Relaxed crystal structures

Mn2FeReO6 (R3), relaxed in r2SCAN+U:
{"group": "R3", "cell": {"a": 5.212, "c": 14.185}, "sites": [["Mn", "3a", 0, 0, 0.36], ["Mn", "3a", 0, 0, 0.6392], ["Fe", "3a", 0, 0, 0.1471], ["Re", "3a", 0, 0, 0.8488], ["O", "9b", 0.3248, 0.0309, 0.2478], ["O", "9b", 0.6953, 0.988, 0.7575]]}

MnFeV2O6 (P1), relaxed in r2SCAN+U:
{"group": "P1", "cell": {"a": 4.974, "b": 5.101, "c": 5.485, "alpha": 116.68, "beta": 90.85, "gamma": 118.18}, "sites": [["Mn", "1a", 0, 0, 0], ["Fe", "1a", 0.2933, 0.5602, 0.8475], ["V", "1a", 0.4977, 0.9854, 0.4676], ["V", "1a", 0.7934, 0.5647, 0.37], ["O", "1a", 0.0711, 0.4959, 0.1906], ["O", "1a", 0.2247, 0.0586, 0.6442], ["O", "1a", 0.4286, 0.1124, 0.1887], ["O", "1a", 0.6182, 0.7876, 0.6497], ["O", "1a", 0.6685, 0.7488, 0.1745], ["O", "1a", 0.8769, 0.4323, 0.6431]]}

FeAlCr2O6 (R3), relaxed in r2SCAN+U:
{"group": "R3", "cell": {"a": 4.942, "c": 13.503}, "sites": [["Cr", "3a", 0, 0, 0.348], ["Cr", "3a", 0, 0, 0.1479], ["Fe", "3a", 0, 0, 0.6404], ["Al", "3a", 0, 0, 0.8449], ["O", "9b", 0.3182, 0.0218, 0.2463], ["O", "9b", 0.7024, 1.0062, 0.7512]]}

Mn2FeAlO6 (R3), relaxed in r2SCAN+U:
{"group": "R3", "cell": {"a": 4.963, "c": 13.737}, "sites": [["Mn", "3a", 0, 0, 0.36], ["Mn", "3a", 0, 0, 0.1498], ["Fe", "3a", 0, 0, 0.6333], ["Al", "3a", 0, 0, 0.8381], ["O", "9b", 0.3193, 0.0099, 0.2357], ["O", "9b", 0.6838, 0.957, 0.7475]]}

Ni2FeSbO6 (R3), relaxed in PBE0:
{"group": "R3", "cell": {"a": 5.112, "c": 13.868}, "sites": [["Ni", "3a", 0, 0, 0.349], ["Ni", "3a", 0, 0, 0.1448], ["Fe", "3a", 0, 0, 0.6392], ["Sb", "3a", 0, 0, 0.8417], ["O", "9b", 0.3206, 0.0074, 0.2443], ["O", "9b", 0.7049, 0.9984, 0.7462]]}

Mn2FeWO6 (R3), relaxed in PBE0:
{"group": "R3", "cell": {"a": 5.265, "c": 14.234}, "sites": [["Mn", "3a", 0, 0, 0.36], ["Mn", "3a", 0, 0, 0.6417], ["Fe", "3a", 0, 0, 0.1417], ["W", "3a", 0, 0, 0.8489], ["O", "9b", 0.3454, 0.0416, 0.2465], ["O", "9b", 0.7162, 1.0053, 0.7569]]}

Ni2FeNbO6 (R3), relaxed in PBE0:
{"group": "R3", "cell": {"a": 5.086, "c": 13.961}, "sites": [["Ni", "3a", 0, 0, 0.349], ["Ni", "3a", 0, 0, 0.1441], ["Fe", "3a", 0, 0, 0.6469], ["Nb", "3a", 0, 0, 0.848], ["O", "9b", 0.3237, 0.0066, 0.2459], ["O", "9b", 0.7068, 1.0024, 0.7475]]}

Co2FeSbO6 (R3), relaxed in r2SCAN+U:
{"group": "R3", "cell": {"a": 5.179, "c": 13.95}, "sites": [["Co", "3a", 0, 0, 0.358], ["Co", "3a", 0, 0, 0.639], ["Fe", "3a", 0, 0, 0.1466], ["Sb", "3a", 0, 0, 0.8484], ["O", "9b", 0.3145, 0.0182, 0.2481], ["O", "9b", 0.6955, 0.9903, 0.7545]]}

Co2FeSbO6 (Pna21), relaxed in r2SCAN+U:
{"group": "Pna2_1", "cell": {"a": 5.292, "b": 8.9, "c": 9.496}, "sites": [["Fe", "4a", 0.1901, 0.1494, 0.581], ["Sb", "4a", 0.6801, 0.0186, 0.7986], ["Co", "4a", 0.1961, 0.1491, -0.0115], ["Co", "4a", 0.8165, 0.1651, 0.3003], ["O", "4a", 0.9597, 0.3419, 0.4226], ["O", "4a", 0.5256, 0.4837, 0.4292], ["O", "4a", 0.6476, 0.9944, 0.1982], ["O", "4a", 0.1652, 0.1515, 0.1936], ["O", "4a", 0.8435, 0.1663, 0.6663], ["O", "4a", 0.541, 0.1664, 0.924]]}
